Relaxed crystal structures

PbHf4Zr3O16 (P1), relaxed in r2SCAN:
{"group": "P1", "cell": {"a": 7.374, "b": 7.338, "c": 7.183, "alpha": 60.77, "beta": 60.45, "gamma": 58.66}, "sites": [["Hf", "1a", 0.8998, 0.1322, 0.1002], ["Hf", "1a", 0.4073, 0.6279, 0.6015], ["Hf", "1a", 0.3541, 0.6168, 0.1495], ["Hf", "1a", 0.8555, 0.1167, 0.6483], ["Pb", "1a", 0.3641, 0.1047, 0.1338], ["Zr", "1a", 0.8737, 0.5984, 0.6344], ["Zr", "1a", 0.887, 0.6507, 0.1171], ["Zr", "1a", 0.3877, 0.1428, 0.6191], ["O", "1a", 0.4814, 0.2567, 0.7744], ["O", "1a", 0.9776, 0.757, 0.2793], ["O", "1a", 0.0322, 0.2422, 0.7214], ["O", "1a", 0.5334, 0.7343, 0.2233], ["O", "1a", 0.7592, 0.0249, 0.0011], ["O", "1a", 0.2499, 0.5255, 0.5087], ["O", "1a", 0.7642, 0.4676, 0.4911], ["O", "1a", 0.2589, 0.9681, 0.9892], ["O", "1a", 0.0299, 0.3356, 0.0951], ["O", "1a", 0.5434, 0.8249, 0.6006], ["O", "1a", 0.3536, 0.2857, 0.2934], ["O", "1a", 0.8545, 0.7821, 0.7872], ["O", "1a", 0.1752, 0.954, 0.4822], ["O", "1a", 0.6721, 0.4593, 0.9711], ["O", "1a", 0.2283, 0.6385, 0.9233], ["O", "1a", 0.7262, 0.1419, 0.4227]]}

PdHf4Zr3O16 (P1), relaxed in r2SCAN:
{"group": "P1", "cell": {"a": 7.933, "b": 7.402, "c": 7.171, "alpha": 55.94, "beta": 58.43, "gamma": 57.17}, "sites": [["Hf", "1a", 0.8998, 0.1322, 0.1002], ["Hf", "1a", 0.399, 0.6235, 0.6038], ["Hf", "1a", 0.3374, 0.6043, 0.1105], ["Hf", "1a", 0.8291, 0.1218, 0.6169], ["Pd", "1a", 0.2948, 0.106, 0.1769], ["Zr", "1a", 0.7963, 0.6543, 0.6558], ["Zr", "1a", 0.8707, 0.6673, 0.1338], ["Zr", "1a", 0.3575, 0.1681, 0.6389], ["O", "1a", 0.4675, 0.2403, 0.8064], ["O", "1a", 0.9812, 0.738, 0.2944], ["O", "1a", 0.04, 0.3379, 0.7486], ["O", "1a", 0.545, 0.8364, 0.2527], ["O", "1a", 0.8551, 0.0295, 0.9274], ["O", "1a", 0.357, 0.5157, 0.4294], ["O", "1a", 0.7339, 0.4768, 0.5318], ["O", "1a", 0.2438, 0.9678, 1.0398], ["O", "1a", -0.026, 0.3044, 0.2072], ["O", "1a", 0.4648, 0.8041, 0.7155], ["O", "1a", 0.3266, 0.2602, 0.313], ["O", "1a", 0.8336, 0.7713, 0.8202], ["O", "1a", 0.1514, 0.9415, 0.5054], ["O", "1a", 0.6556, 0.4416, 1.0113], ["O", "1a", 0.1963, 0.6035, 0.9374], ["O", "1a", 0.7081, 0.0651, 0.4595]]}

Hf4Zr3TiO16 (P1), relaxed in r2SCAN:
{"group": "P1", "cell": {"a": 7.336, "b": 7.258, "c": 7.077, "alpha": 60.85, "beta": 60.65, "gamma": 58.7}, "sites": [["Hf", "1a", 0.8998, 0.1322, 0.1002], ["Hf", "1a", 0.3932, 0.6428, 0.592], ["Hf", "1a", 0.3501, 0.6233, 0.1369], ["Hf", "1a", 0.8454, 0.123, 0.6483], ["Ti", "1a", 0.3441, 0.1137, 0.1391], ["Zr", "1a", 0.8645, 0.6044, 0.6292], ["Zr", "1a", 0.8747, 0.658, 0.1136], ["Zr", "1a", 0.3809, 0.1489, 0.6225], ["O", "1a", 0.4659, 0.2533, 0.7938], ["O", "1a", 0.9716, 0.7587, 0.2777], ["O", "1a", 0.0274, 0.2499, 0.7124], ["O", "1a", 0.5187, 0.772, 0.2112], ["O", "1a", 0.7576, 0.0296, 0.998], ["O", "1a", 0.2549, 0.5248, 0.494], ["O", "1a", 0.7478, 0.4757, 0.4874], ["O", "1a", 0.2531, 0.9737, 0.989], ["O", "1a", 0.0461, 0.324, 0.1049], ["O", "1a", 0.5355, 0.8262, 0.6083], ["O", "1a", 0.3571, 0.2728, 0.2677], ["O", "1a", 0.8611, 0.7815, 0.7789], ["O", "1a", 0.1672, 0.9704, 0.4613], ["O", "1a", 0.6754, 0.4649, 0.979], ["O", "1a", 0.2168, 0.654, 0.9149], ["O", "1a", 0.7151, 0.1464, 0.4228]]}

BiHf4Zr3O16 (P1), relaxed in r2SCAN:
{"group": "P1", "cell": {"a": 7.392, "b": 7.367, "c": 14.457, "alpha": 60.65, "beta": 60.38, "gamma": 58.55}, "sites": [["Hf", "1a", 0.8998, 0.1322, 0.0501], ["Hf", "1a", 0.899, 0.14, 0.5475], ["Hf", "1a", 0.4076, 0.6269, 0.3014], ["Hf", "1a", 0.4087, 0.6341, 0.7989], ["Hf", "1a", 0.3545, 0.6186, 0.0726], ["Hf", "1a", 0.3533, 0.6229, 0.5772], ["Hf", "1a", 0.8525, 0.1238, 0.3215], ["Hf", "1a", 0.8572, 0.1176, 0.8245], ["Bi", "1a", 0.3644, 0.1029, 0.0672], ["Bi", "1a", 0.3606, 0.122, 0.566], ["Zr", "1a", 0.8684, 0.6061, 0.3157], ["Zr", "1a", 0.8772, 0.601, 0.817], ["Zr", "1a", 0.8905, 0.6523, 0.0574], ["Zr", "1a", 0.8844, 0.6576, 0.5571], ["Zr", "1a", 0.386, 0.1462, 0.3102], ["Zr", "1a", 0.3898, 0.1478, 0.8081], ["O", "1a", 0.4785, 0.2558, 0.891], ["O", "1a", 0.4896, 0.2675, 0.3743], ["O", "1a", 0.9776, 0.7591, 0.1367], ["O", "1a", 0.9781, 0.7582, 0.6401], ["O", "1a", 0.0327, 0.2537, 0.3554], ["O", "1a", 0.0329, 0.2429, 0.8647], ["O", "1a", 0.5328, 0.7468, 0.1108], ["O", "1a", 0.5397, 0.7119, 0.6145], ["O", "1a", 0.751, 0.031, 0.0027], ["O", "1a", 0.777, 0.0229, 0.494], ["O", "1a", 0.2533, 0.5307, 0.2479], ["O", "1a", 0.237, 0.5381, 0.762], ["O", "1a", 0.7654, 0.4738, 0.2406], ["O", "1a", 0.7657, 0.4681, 0.7502], ["O", "1a", 0.2603, 0.9695, 0.9988], ["O", "1a", 0.2536, 0.9715, 0.4902], ["O", "1a", 0.0403, 0.3289, 0.0513], ["O", "1a", 0.016, 0.3468, 0.5452], ["O", "1a", 0.54, 0.8296, 0.2978], ["O", "1a", 0.5432, 0.8278, 0.803], ["O", "1a", 0.3542, 0.2841, 0.1434], ["O", "1a", 0.3541, 0.2993, 0.6543], ["O", "1a", 0.8563, 0.7861, 0.3907], ["O", "1a", 0.8485, 0.7852, 0.8976], ["O", "1a", 0.1761, 0.9594, 0.2364], ["O", "1a", 0.1743, 0.9551, 0.7488], ["O", "1a", 0.6667, 0.4627, 0.4803], ["O", "1a", 0.6765, 0.4615, 0.9901], ["O", "1a", 0.2334, 0.6269, 0.4626], ["O", "1a", 0.231, 0.6371, 0.9626], ["O", "1a", 0.7316, 0.1358, 0.2086], ["O", "1a", 0.7311, 0.1419, 0.7127]]}

BiHf4Zr3O16 (P1), relaxed in r2SCAN:
{"group": "P1", "cell": {"a": 7.188, "b": 8.979, "c": 10.623, "alpha": 53.91, "beta": 89.97, "gamma": 89.72}, "sites": [["Hf", "1a", 0.1162, 0.8838, 0.0741], ["Hf", "1a", 0.1202, 0.8738, 0.5822], ["Hf", "1a", 0.6196, 0.3872, 0.3275], ["Hf", "1a", 0.6186, 0.3898, 0.8256], ["Hf", "1a", 0.6344, 0.8592, 0.0577], ["Hf", "1a", 0.639, 0.8642, 0.5589], ["Hf", "1a", 0.1368, 0.3695, 0.3042], ["Hf", "1a", 0.1372, 0.3651, 0.8024], ["Bi", "1a", 0.3679, 0.1271, 0.1722], ["Zr", "1a", 0.3627, 0.1311, 0.6701], ["Zr", "1a", 0.8736, 0.6417, 0.4156], ["Zr", "1a", 0.8712, 0.6286, 0.9249], ["Zr", "1a", 0.8844, 0.122, 0.2059], ["Bi", "1a", 0.8696, 0.1207, 0.7041], ["Zr", "1a", 0.3908, 0.6152, 0.4635], ["Zr", "1a", 0.3831, 0.6191, 0.9623], ["O", "1a", 0.1462, 0.1107, 0.3089], ["O", "1a", 0.165, 0.1015, 0.8291], ["O", "1a", 0.65, 0.6122, 0.5661], ["O", "1a", 0.6438, 0.6039, 0.069], ["O", "1a", 0.3627, 0.3888, 0.9464], ["O", "1a", 0.3613, 0.3934, 0.443], ["O", "1a", 0.8598, 0.8974, 0.1874], ["O", "1a", 0.861, 0.8692, 0.6945], ["O", "1a", 0.3958, 0.3559, 0.2153], ["O", "1a", 0.4002, 0.3649, 0.7076], ["O", "1a", 0.8962, 0.8657, 0.4546], ["O", "1a", 0.8947, 0.8411, 0.9724], ["O", "1a", 0.1064, 0.146, 0.0462], ["O", "1a", 0.1289, 0.1354, 0.5353], ["O", "1a", 0.6012, 0.6538, 0.2932], ["O", "1a", 0.6012, 0.6424, 0.7977], ["O", "1a", 0.2817, 0.8531, 0.2605], ["O", "1a", 0.2853, 0.8526, 0.7612], ["O", "1a", 0.7812, 0.3847, 0.4898], ["O", "1a", 0.7814, 0.3565, 0.0115], ["O", "1a", 0.6081, 0.0316, 0.3065], ["O", "1a", 0.5848, 0.0216, 0.8169], ["O", "1a", 0.1085, 0.5388, 0.5535], ["O", "1a", 0.1077, 0.5299, 0.0558], ["O", "1a", 0.5423, 0.1045, 0.0182], ["O", "1a", 0.56, 0.107, 0.5224], ["O", "1a", 0.0466, 0.6068, 0.2687], ["O", "1a", 0.0551, 0.5982, 0.7748], ["O", "1a", 0.8599, 0.2887, 0.2932], ["O", "1a", 0.8591, 0.3, 0.7963], ["O", "1a", 0.3606, 0.7937, 0.5388], ["O", "1a", 0.3529, 0.7753, 0.0525]]}

Hf4Zr3SbO16 (P1), relaxed in r2SCAN:
{"group": "P1", "cell": {"a": 7.471, "b": 7.37, "c": 28.673, "alpha": 60.48, "beta": 60.51, "gamma": 58.34}, "sites": [["Hf", "1a", 0.9, 0.132, 0.025], ["Hf", "1a", 0.8974, 0.1299, 0.2735], ["Hf", "1a", 0.9066, 0.1341, 0.5212], ["Hf", "1a", 0.909, 0.1388, 0.7719], ["Hf", "1a", 0.4019, 0.6348, 0.1479], ["Hf", "1a", 0.4043, 0.6277, 0.3982], ["Hf", "1a", 0.4154, 0.6318, 0.6474], ["Hf", "1a", 0.416, 0.6375, 0.8965], ["Hf", "1a", 0.358, 0.6084, 0.0316], ["Hf", "1a", 0.352, 0.6128, 0.2823], ["Hf", "1a", 0.3553, 0.6243, 0.5364], ["Hf", "1a", 0.3647, 0.622, 0.7864], ["Hf", "1a", 0.8532, 0.1186, 0.1593], ["Hf", "1a", 0.8444, 0.1245, 0.4092], ["Hf", "1a", 0.8535, 0.1254, 0.6588], ["Hf", "1a", 0.8619, 0.116, 0.9093], ["Sb", "1a", 0.3392, 0.1062, 0.0348], ["Sb", "1a", 0.3325, 0.106, 0.2839], ["Sb", "1a", 0.3407, 0.1311, 0.5361], ["Sb", "1a", 0.35, 0.1381, 0.7822], ["Zr", "1a", 0.8603, 0.6052, 0.1579], ["Zr", "1a", 0.8562, 0.6093, 0.4068], ["Zr", "1a", 0.8775, 0.6086, 0.6555], ["Zr", "1a", 0.8845, 0.6008, 0.9069], ["Zr", "1a", 0.8864, 0.6609, 0.0264], ["Zr", "1a", 0.8824, 0.6592, 0.2771], ["Zr", "1a", 0.882, 0.6602, 0.5272], ["Zr", "1a", 0.8889, 0.6672, 0.7755], ["Zr", "1a", 0.3863, 0.1446, 0.1535], ["Zr", "1a", 0.384, 0.1473, 0.4034], ["Zr", "1a", 0.3897, 0.1525, 0.6534], ["Zr", "1a", 0.3925, 0.1483, 0.9035], ["O", "1a", 0.4763, 0.2316, 0.9525], ["O", "1a", 0.4729, 0.2334, 0.2001], ["O", "1a", 0.4894, 0.2677, 0.4348], ["O", "1a", 0.49, 0.2711, 0.6869], ["O", "1a", 0.9771, 0.7424, 0.0711], ["O", "1a", 0.9803, 0.7503, 0.3167], ["O", "1a", 0.9817, 0.7612, 0.5663], ["O", "1a", 0.9757, 0.7601, 0.8205], ["O", "1a", 0.0458, 0.2546, 0.9349], ["O", "1a", 0.0406, 0.2593, 0.1749], ["O", "1a", 0.0378, 0.262, 0.4223], ["O", "1a", 0.0403, 0.2585, 0.6804], ["O", "1a", 0.5398, 0.791, 0.0558], ["O", "1a", 0.5331, 0.7844, 0.2989], ["O", "1a", 0.5497, 0.6978, 0.555], ["O", "1a", 0.5539, 0.7003, 0.8084], ["O", "1a", 0.7996, 0.0225, 0.9945], ["O", "1a", 0.7897, 0.0226, 0.2431], ["O", "1a", 0.7912, 0.02, 0.4929], ["O", "1a", 0.7927, 0.0251, 0.7446], ["O", "1a", 0.2937, 0.515, 0.1184], ["O", "1a", 0.2738, 0.5265, 0.3669], ["O", "1a", 0.236, 0.5498, 0.6268], ["O", "1a", 0.2486, 0.5388, 0.8794], ["O", "1a", 0.7428, 0.4672, 0.1246], ["O", "1a", 0.7589, 0.4756, 0.3665], ["O", "1a", 0.7747, 0.4732, 0.6219], ["O", "1a", 0.7618, 0.462, 0.8809], ["O", "1a", 0.2542, 0.9595, 0.0066], ["O", "1a", 0.2527, 0.9704, 0.2485], ["O", "1a", 0.2568, 0.972, 0.4921], ["O", "1a", 0.2585, 0.9701, 0.7477], ["O", "1a", 0.0397, 0.3199, 0.032], ["O", "1a", 0.0418, 0.3276, 0.2733], ["O", "1a", 0.0321, 0.3345, 0.5238], ["O", "1a", 0.0299, 0.3316, 0.7799], ["O", "1a", 0.5334, 0.8194, 0.1554], ["O", "1a", 0.5373, 0.8273, 0.3974], ["O", "1a", 0.541, 0.834, 0.6485], ["O", "1a", 0.5377, 0.8205, 0.908], ["O", "1a", 0.3817, 0.2565, 0.0667], ["O", "1a", 0.371, 0.266, 0.3136], ["O", "1a", 0.3389, 0.3044, 0.5746], ["O", "1a", 0.3458, 0.3002, 0.8268], ["O", "1a", 0.8597, 0.7807, 0.9471], ["O", "1a", 0.879, 0.771, 0.1924], ["O", "1a", 0.8653, 0.7791, 0.4423], ["O", "1a", 0.851, 0.7876, 0.6966], ["O", "1a", 0.1761, 0.9645, 0.1171], ["O", "1a", 0.169, 0.9661, 0.3629], ["O", "1a", 0.1752, 0.9663, 0.619], ["O", "1a", 0.1833, 0.9631, 0.873], ["O", "1a", 0.6842, 0.4637, 0.9995], ["O", "1a", 0.6789, 0.4611, 0.2443], ["O", "1a", 0.6716, 0.4572, 0.4884], ["O", "1a", 0.6758, 0.4605, 0.7419], ["O", "1a", 0.2304, 0.6273, 0.9811], ["O", "1a", 0.2275, 0.6366, 0.228], ["O", "1a", 0.2347, 0.6296, 0.4775], ["O", "1a", 0.2392, 0.6256, 0.7309], ["O", "1a", 0.7225, 0.1293, 0.1076], ["O", "1a", 0.731, 0.1255, 0.3525], ["O", "1a", 0.7366, 0.1358, 0.6021], ["O", "1a", 0.7244, 0.145, 0.8567]]}

Hf4Zr3SbO16 (P1), relaxed in r2SCAN:
{"group": "P1", "cell": {"a": 7.511, "b": 7.313, "c": 30.504, "alpha": 89.59, "beta": 90.4, "gamma": 87.13}, "sites": [["Hf", "1a", 0.018, 0.02, 0.0388], ["Hf", "1a", 0.5094, 0.5291, 0.2071], ["Hf", "1a", -0.0041, 0.0449, 0.3741], ["Hf", "1a", 0.4991, 0.5327, 0.5375], ["Hf", "1a", 0.0057, 0.0258, 0.702], ["Hf", "1a", 0.5122, 0.5209, 0.8694], ["Hf", "1a", 0.5291, 0.5214, 0.0386], ["Hf", "1a", 0.0118, 0.0332, 0.2058], ["Hf", "1a", 0.5012, 0.5394, 0.3741], ["Hf", "1a", 0.0029, 0.0281, 0.537], ["Hf", "1a", 0.5123, 0.5209, 0.7027], ["Hf", "1a", 0.0179, 0.0195, 0.8676], ["Hf", "1a", 0.7273, 0.2519, 0.1231], ["Hf", "1a", 0.2164, 0.7574, 0.2918], ["Hf", "1a", 0.7157, 0.2525, 0.4616], ["Hf", "1a", 0.2258, 0.7407, 0.6281], ["Hf", "1a", 0.7321, 0.2377, 0.793], ["Hf", "1a", 0.2221, 0.7358, 0.9567], ["Hf", "1a", 0.2314, 0.7509, 0.126], ["Hf", "1a", 0.7244, 0.2552, 0.2943], ["Hf", "1a", 0.2127, 0.7559, 0.4619], ["Hf", "1a", 0.7149, 0.2477, 0.6266], ["Hf", "1a", 0.2133, 0.7447, 0.7913], ["Hf", "1a", 0.7237, 0.2429, 0.9566], ["Sb", "1a", 0.4645, 0.9845, 0.0424], ["Sb", "1a", 0.9541, 0.4949, 0.2089], ["Sb", "1a", 0.4418, 1.0014, 0.3758], ["Sb", "1a", 0.9608, 0.4999, 0.5473], ["Sb", "1a", 0.4657, 0.9927, 0.7124], ["Sb", "1a", 0.9676, 0.4879, 0.8754], ["Zr", "1a", 0.9928, 0.4922, 0.0402], ["Zr", "1a", 0.4724, 1.0008, 0.2088], ["Zr", "1a", 0.9549, 0.5096, 0.3758], ["Zr", "1a", 0.4645, 0.9999, 0.5395], ["Zr", "1a", 0.9772, 0.4915, 0.7043], ["Zr", "1a", 0.4875, 0.9897, 0.8709], ["Zr", "1a", 0.2684, 0.2831, 0.1286], ["Zr", "1a", 0.7561, 0.7859, 0.2957], ["Zr", "1a", 0.2453, 0.2873, 0.4636], ["Zr", "1a", 0.7521, 0.7811, 0.6286], ["Zr", "1a", 0.2627, 0.2807, 0.7942], ["Zr", "1a", 0.7738, 0.7812, 0.9599], ["Zr", "1a", 0.7654, 0.7736, 0.127], ["Zr", "1a", 0.254, 0.2808, 0.2951], ["Zr", "1a", 0.7481, 0.7801, 0.463], ["Zr", "1a", 0.2589, 0.2716, 0.6286], ["Zr", "1a", 0.7629, 0.7683, 0.7935], ["Zr", "1a", 0.2711, 0.2663, 0.9595], ["O", "1a", 0.4933, 0.2156, 0.0087], ["O", "1a", -0.0124, 0.719, 0.1731], ["O", "1a", 0.4833, 0.2201, 0.3381], ["O", "1a", 0.9802, 0.7758, 0.5], ["O", "1a", 0.4876, 0.268, 0.6687], ["O", "1a", 0.9854, 0.7622, 0.8367], ["O", "1a", 0.9877, 0.7389, 0.0072], ["O", "1a", 0.4877, 0.2352, 0.1711], ["O", "1a", 0.983, 0.729, 0.3333], ["O", "1a", 0.4762, 0.2522, 0.5034], ["O", "1a", 0.9819, 0.7489, 0.6714], ["O", "1a", 0.4811, 0.248, 0.8408], ["O", "1a", 0.0656, 0.2687, 1.005], ["O", "1a", 0.5361, 0.7897, 0.1656], ["O", "1a", 0.0102, 0.3036, 0.3269], ["O", "1a", 0.4976, 0.7857, 0.4921], ["O", "1a", 0.0109, 0.2715, 0.6613], ["O", "1a", 0.5323, 0.7651, 0.8327], ["O", "1a", 0.5698, 0.7862, 0.0068], ["O", "1a", 0.046, 0.3003, 0.1698], ["O", "1a", 0.5202, 0.813, 0.3325], ["O", "1a", -0.0137, 0.2494, 0.4848], ["O", "1a", 0.4936, 0.7362, 0.6531], ["O", "1a", 0.0067, 0.235, 0.8216], ["O", "1a", 0.8107, 0.0403, -0.0015], ["O", "1a", 0.3026, 0.5368, 0.1658], ["O", "1a", 0.7934, 0.0318, 0.3308], ["O", "1a", 0.2686, 0.5303, 0.499], ["O", "1a", 0.7755, 0.0255, 0.6655], ["O", "1a", 0.2842, 0.5311, 0.8332], ["O", "1a", 0.2995, 0.5384, 0.0051], ["O", "1a", 0.7974, 0.0347, 0.1641], ["O", "1a", 0.29, 0.5327, 0.3295], ["O", "1a", 0.739, 0.0246, 0.5037], ["O", "1a", 0.2489, 0.5188, 0.676], ["O", "1a", 0.7562, 0.0269, 0.8433], ["O", "1a", 0.7452, 0.4732, 0.9974], ["O", "1a", 0.2243, 0.9891, 0.1636], ["O", "1a", 0.7046, 0.5029, 0.327], ["O", "1a", 0.2294, 1.0054, 0.4924], ["O", "1a", 0.7418, 0.4962, 0.6596], ["O", "1a", 0.251, 0.9843, 0.8283], ["O", "1a", 0.2534, 0.9639, -0.0001], ["O", "1a", 0.7376, 0.482, 0.1653], ["O", "1a", 0.2196, 0.9986, 0.3295], ["O", "1a", 0.7104, 0.5065, 0.4902], ["O", "1a", 0.2224, 0.9964, 0.658], ["O", "1a", 0.7342, 0.4857, 0.8278], ["O", "1a", 0.2683, 0.0892, 0.0783], ["O", "1a", 0.7541, 0.6104, 0.2414], ["O", "1a", 0.2389, 0.13, 0.4048], ["O", "1a", 0.7291, 0.6245, 0.5716], ["O", "1a", 0.239, 0.115, 0.7398], ["O", "1a", 0.7491, 0.5975, 0.9098], ["O", "1a", 0.7647, 0.5848, 0.0789], ["O", "1a", 0.2473, 0.1054, 0.2428], ["O", "1a", 0.732, 0.63, 0.4046], ["O", "1a", 0.2313, 0.1292, 0.5696], ["O", "1a", 0.7414, 0.619, 0.738], ["O", "1a", 0.2497, 0.1002, 0.9082], ["O", "1a", 0.6494, 0.0037, 0.0879], ["O", "1a", 0.1399, 0.509, 0.2531], ["O", "1a", 0.6234, 0.0116, 0.4211], ["O", "1a", 0.1231, 0.5034, 0.6005], ["O", "1a", 0.6242, 1, 0.7687], ["O", "1a", 0.1322, 0.4924, 0.9357], ["O", "1a", 0.1547, 0.5044, 0.0932], ["O", "1a", 0.6516, 0.0092, 0.2568], ["O", "1a", 0.1333, 0.5111, 0.4235], ["O", "1a", 0.6174, 0.0061, 0.5938], ["O", "1a", 0.1195, 0.5018, 0.7624], ["O", "1a", 0.6312, -0.0026, 0.9297], ["O", "1a", 0.4112, 0.7492, 0.0768], ["O", "1a", 0.8864, 0.2609, 0.2397], ["O", "1a", 0.3659, 0.7687, 0.4038], ["O", "1a", 0.8701, 0.2515, 0.5711], ["O", "1a", 0.3831, 0.7445, 0.7404], ["O", "1a", 0.8983, 0.2358, 0.9087], ["O", "1a", 0.9192, 0.238, 0.0789], ["O", "1a", 0.4029, 0.7481, 0.2434], ["O", "1a", 0.8645, 0.2626, 0.4027], ["O", "1a", 0.3626, 0.755, 0.5686], ["O", "1a", 0.8721, 0.2472, 0.7366], ["O", "1a", 0.3977, 0.7377, 0.9092], ["O", "1a", 0.5033, 0.3583, 0.0926], ["O", "1a", -0.0025, 0.8641, 0.2573], ["O", "1a", 0.489, 0.3697, 0.4239], ["O", "1a", -0.01, 0.8593, 0.5898], ["O", "1a", 0.499, 0.357, 0.7589], ["O", "1a", 0.0029, 0.852, 0.9255], ["O", "1a", 0.0038, 0.8521, 0.094], ["O", "1a", 0.4968, 0.3552, 0.2587], ["O", "1a", -0.0118, 0.8622, 0.4211], ["O", "1a", 0.489, 0.3655, 0.5898], ["O", "1a", -0.0078, 0.8664, 0.7579], ["O", "1a", 0.4974, 0.3592, 0.9279]]}

Hf4Zr3SbO16 (P1), relaxed in r2SCAN:
{"group": "P1", "cell": {"a": 7.386, "b": 7.359, "c": 28.731, "alpha": 60.87, "beta": 60.63, "gamma": 58.49}, "sites": [["Hf", "1a", 0.9, 0.132, 0.025], ["Hf", "1a", 0.9038, 0.1396, 0.2731], ["Hf", "1a", 0.9191, 0.1334, 0.5216], ["Hf", "1a", 0.9101, 0.1463, 0.7715], ["Hf", "1a", 0.4038, 0.633, 0.148], ["Hf", "1a", 0.417, 0.6353, 0.3966], ["Hf", "1a", 0.4133, 0.6412, 0.6476], ["Hf", "1a", 0.4148, 0.6434, 0.8964], ["Hf", "1a", 0.3566, 0.6094, 0.0327], ["Hf", "1a", 0.3601, 0.6201, 0.2841], ["Hf", "1a", 0.3621, 0.6285, 0.5364], ["Hf", "1a", 0.3677, 0.6252, 0.7865], ["Hf", "1a", 0.8512, 0.1254, 0.1601], ["Hf", "1a", 0.8647, 0.1258, 0.4091], ["Hf", "1a", 0.8643, 0.1309, 0.6581], ["Hf", "1a", 0.8624, 0.1177, 0.9104], ["Sb", "1a", 0.3436, 0.103, 0.0348], ["Sb", "1a", 0.8946, 0.6563, 0.275], ["Sb", "1a", 0.9156, 0.6424, 0.5201], ["Sb", "1a", 0.3612, 0.1376, 0.7781], ["Zr", "1a", 0.8699, 0.6023, 0.1564], ["Zr", "1a", 0.8749, 0.6029, 0.4063], ["Zr", "1a", 0.8812, 0.6135, 0.6537], ["Zr", "1a", 0.8872, 0.6018, 0.9062], ["Zr", "1a", 0.8882, 0.6582, 0.0254], ["Zr", "1a", 0.3759, 0.105, 0.2826], ["Zr", "1a", 0.3883, 0.1032, 0.5301], ["Zr", "1a", 0.893, 0.6713, 0.774], ["Zr", "1a", 0.3907, 0.1436, 0.1542], ["Zr", "1a", 0.3973, 0.151, 0.4023], ["Zr", "1a", 0.396, 0.1604, 0.6501], ["Zr", "1a", 0.3947, 0.1507, 0.9015], ["O", "1a", 0.4764, 0.2274, 0.9527], ["O", "1a", 0.4773, 0.2574, 0.1937], ["O", "1a", 0.4968, 0.2679, 0.4379], ["O", "1a", 0.4863, 0.2649, 0.6897], ["O", "1a", 0.9742, 0.7431, 0.0706], ["O", "1a", 0.984, 0.7506, 0.3145], ["O", "1a", 1.0025, 0.7921, 0.5674], ["O", "1a", 0.9792, 0.7585, 0.8201], ["O", "1a", 0.0448, 0.2536, 0.9351], ["O", "1a", 0.0378, 0.2484, 0.1766], ["O", "1a", 0.0453, 0.2481, 0.4242], ["O", "1a", 0.0476, 0.2601, 0.6776], ["O", "1a", 0.5366, 0.783, 0.057], ["O", "1a", 0.559, 0.7416, 0.2989], ["O", "1a", 0.522, 0.752, 0.5541], ["O", "1a", 0.557, 0.7027, 0.8082], ["O", "1a", 0.7922, 0.0226, 0.9959], ["O", "1a", 0.7594, 0.0224, 0.2493], ["O", "1a", 0.7555, 0.0508, 0.4959], ["O", "1a", 0.7962, 0.029, 0.7441], ["O", "1a", 0.2743, 0.5202, 0.1203], ["O", "1a", 0.2612, 0.5394, 0.3708], ["O", "1a", 0.2583, 0.5355, 0.625], ["O", "1a", 0.2493, 0.5403, 0.8796], ["O", "1a", 0.7513, 0.4694, 0.1233], ["O", "1a", 0.777, 0.4762, 0.3662], ["O", "1a", 0.7553, 0.4733, 0.6296], ["O", "1a", 0.7619, 0.4624, 0.8814], ["O", "1a", 0.2527, 0.9574, 0.0073], ["O", "1a", 0.257, 0.978, 0.2484], ["O", "1a", 0.292, 0.9733, 0.4884], ["O", "1a", 0.2609, 0.9739, 0.7474], ["O", "1a", 0.0429, 0.3187, 0.0318], ["O", "1a", 0.0389, 0.3458, 0.2722], ["O", "1a", 0.0774, 0.321, 0.5136], ["O", "1a", 0.0373, 0.3395, 0.7769], ["O", "1a", 0.5355, 0.8177, 0.1559], ["O", "1a", 0.5571, 0.8373, 0.3919], ["O", "1a", 0.5522, 0.8435, 0.646], ["O", "1a", 0.5427, 0.8214, 0.908], ["O", "1a", 0.3836, 0.2531, 0.068], ["O", "1a", 0.3656, 0.2901, 0.3171], ["O", "1a", 0.3658, 0.2975, 0.5666], ["O", "1a", 0.3549, 0.3044, 0.825], ["O", "1a", 0.8604, 0.7811, 0.9472], ["O", "1a", 0.8768, 0.7677, 0.1965], ["O", "1a", 0.8751, 0.793, 0.4395], ["O", "1a", 0.8631, 0.7923, 0.6939], ["O", "1a", 0.1731, 0.9637, 0.1174], ["O", "1a", 0.1897, 0.9648, 0.3622], ["O", "1a", 0.1852, 0.9813, 0.6152], ["O", "1a", 0.1846, 0.9632, 0.8755], ["O", "1a", 0.6857, 0.4639, 1.0009], ["O", "1a", 0.6796, 0.457, 0.2408], ["O", "1a", 0.6877, 0.4785, 0.4869], ["O", "1a", 0.6835, 0.467, 0.7414], ["O", "1a", 0.2351, 0.624, 0.9816], ["O", "1a", 0.2197, 0.6484, 0.2286], ["O", "1a", 0.247, 0.6544, 0.4741], ["O", "1a", 0.245, 0.6358, 0.7294], ["O", "1a", 0.7332, 0.119, 0.1085], ["O", "1a", 0.741, 0.1417, 0.3515], ["O", "1a", 0.735, 0.1727, 0.5987], ["O", "1a", 0.7323, 0.1454, 0.8559]]}
